Relaxed point defects in CaAl2O4 (P21/c)

Each is one defect in a periodic cell, named by the atoms that it adds and removes. Nearby atoms may have rearranged, and its site needn't be the most stable one. Unless it was free, the lattice is the bulk crystal's, which may come from another functional.

One interstitial Pd atom (Al32Ca16O64Pd), relaxed in r2SCAN with the lattice free:
113
Lattice="-7.9687 -8.6139 -0.0031 -7.9693 8.614 0.0419 -23.0234 -0.0266 -10.1893" pbc="T T T"
O -28.823 -4.993 -9.827
O -29.291 0.52 -9.777
O -28.88 3.587 -9.794
O -37.235 0.534 -9.741
O -27.151 -1.399 -9.587
O -29.847 -2.256 -9.456
O -35.086 -1.38 -9.461
O -29.815 6.349 -9.467
Al -33.44 -0.883 -9.068
Al -25.558 -0.876 -9.067
Al -28.746 -0.98 -8.997
Al -28.749 7.635 -8.964
Al -24.931 -3.828 -8.863
Ca -31.061 1.829 -8.885
Ca -23.099 1.783 -8.884
Al -29.677 -3.866 -8.786
Al -29.689 4.752 -8.762
Al -24.897 4.766 -8.836
Ca -27.359 -6.556 -8.747
Ca -27.403 2.064 -8.7
O -23.338 -4.459 -8.481
O -23.315 4.099 -8.483
O -33.235 0.635 -8.202
O -25.04 -2.237 -8.076
O -25.531 0.611 -8.116
O -24.972 6.366 -8.07
O -25.996 -4.894 -7.966
O -25.988 3.724 -7.945
O -20.612 -0.727 -7.268
O -28.432 -0.627 -7.295
O -21.001 -3.717 -7.195
O -29.375 2.054 -7.193
O -21.422 2.088 -7.21
O -21.019 4.928 -7.156
O -23.181 -0.108 -6.9
O -31.061 -0.183 -6.753
Ca -19.061 -2.332 -6.666
Ca -27.029 -2.28 -6.573
Al -16.717 0.511 -6.553
Al -24.795 0.461 -6.512
Ca -23.357 -2.45 -6.407
Al -29.473 0.465 -6.403
Al -21.589 0.488 -6.43
Al -17.673 3.355 -6.275
Ca -23.349 6.142 -6.348
Al -20.934 -5.191 -6.232
Al -25.694 3.35 -6.244
Al -20.951 3.453 -6.197
O -16.453 2.144 -5.912
Pd -19.069 0.873 -5.759
O -24.617 2.051 -5.81
O -19.324 -5.68 -5.727
O -19.314 3.034 -5.645
O -17.163 -3.767 -5.513
O -25.552 -0.715 -5.453
O -17.533 -0.742 -5.516
O -17.161 4.856 -5.47
O -21.756 -4.884 -4.699
O -13.322 0.639 -4.706
O -21.551 0.739 -4.673
O -21.791 3.735 -4.671
O -19.602 -2.946 -4.497
O -19.631 5.633 -4.454
O -22.3 -2.096 -4.364
O -14.352 -2.103 -4.331
Al -18.003 -3.472 -3.986
Al -18.028 5.115 -3.951
Al -21.198 -3.382 -3.93
Al -13.258 -3.393 -3.917
Ca -15.535 -6.26 -3.841
Al -9.456 -0.554 -3.75
Ca -15.563 2.468 -3.791
Al -17.39 -0.511 -3.749
Al -14.18 -0.49 -3.675
Al -22.189 -0.516 -3.63
Ca -11.901 2.226 -3.599
O -15.8 0.142 -3.389
Ca -19.891 2.291 -3.437
O -7.87 0.03 -3.268
O -17.955 -4.95 -3.027
O -17.495 -2.11 -2.985
O -9.585 -2.145 -2.976
O -17.933 3.634 -2.992
O -10.502 0.565 -2.907
O -18.46 0.533 -2.83
O -12.94 -3.794 -2.223
O -12.952 4.876 -2.221
O -13.94 -6.434 -2.102
O -5.482 -0.658 -2.083
O -13.908 2.195 -2.097
O -13.501 -0.663 -2.039
O -15.62 -4.172 -1.716
O -15.606 4.421 -1.706
Ca -11.533 6.519 -1.475
Al -9.247 -4.812 -1.417
Ca -11.549 -2.113 -1.444
Al -9.264 3.807 -1.414
Al -14.044 -4.835 -1.338
Ca -15.835 -1.863 -1.294
Ca -7.877 -1.863 -1.323
Al -14.005 3.797 -1.328
Al -10.19 -7.7 -1.18
Al -10.19 0.908 -1.203
Al -13.401 0.831 -1.101
Al -5.435 0.817 -1.115
O -9.097 2.194 -0.75
O -9.092 -6.418 -0.739
O -3.829 1.377 -0.657
O -11.787 1.338 -0.631
O -9.669 -0.621 -0.457
O -10.085 -3.669 -0.381
O -1.664 -0.574 -0.387
O -10.091 4.953 -0.366
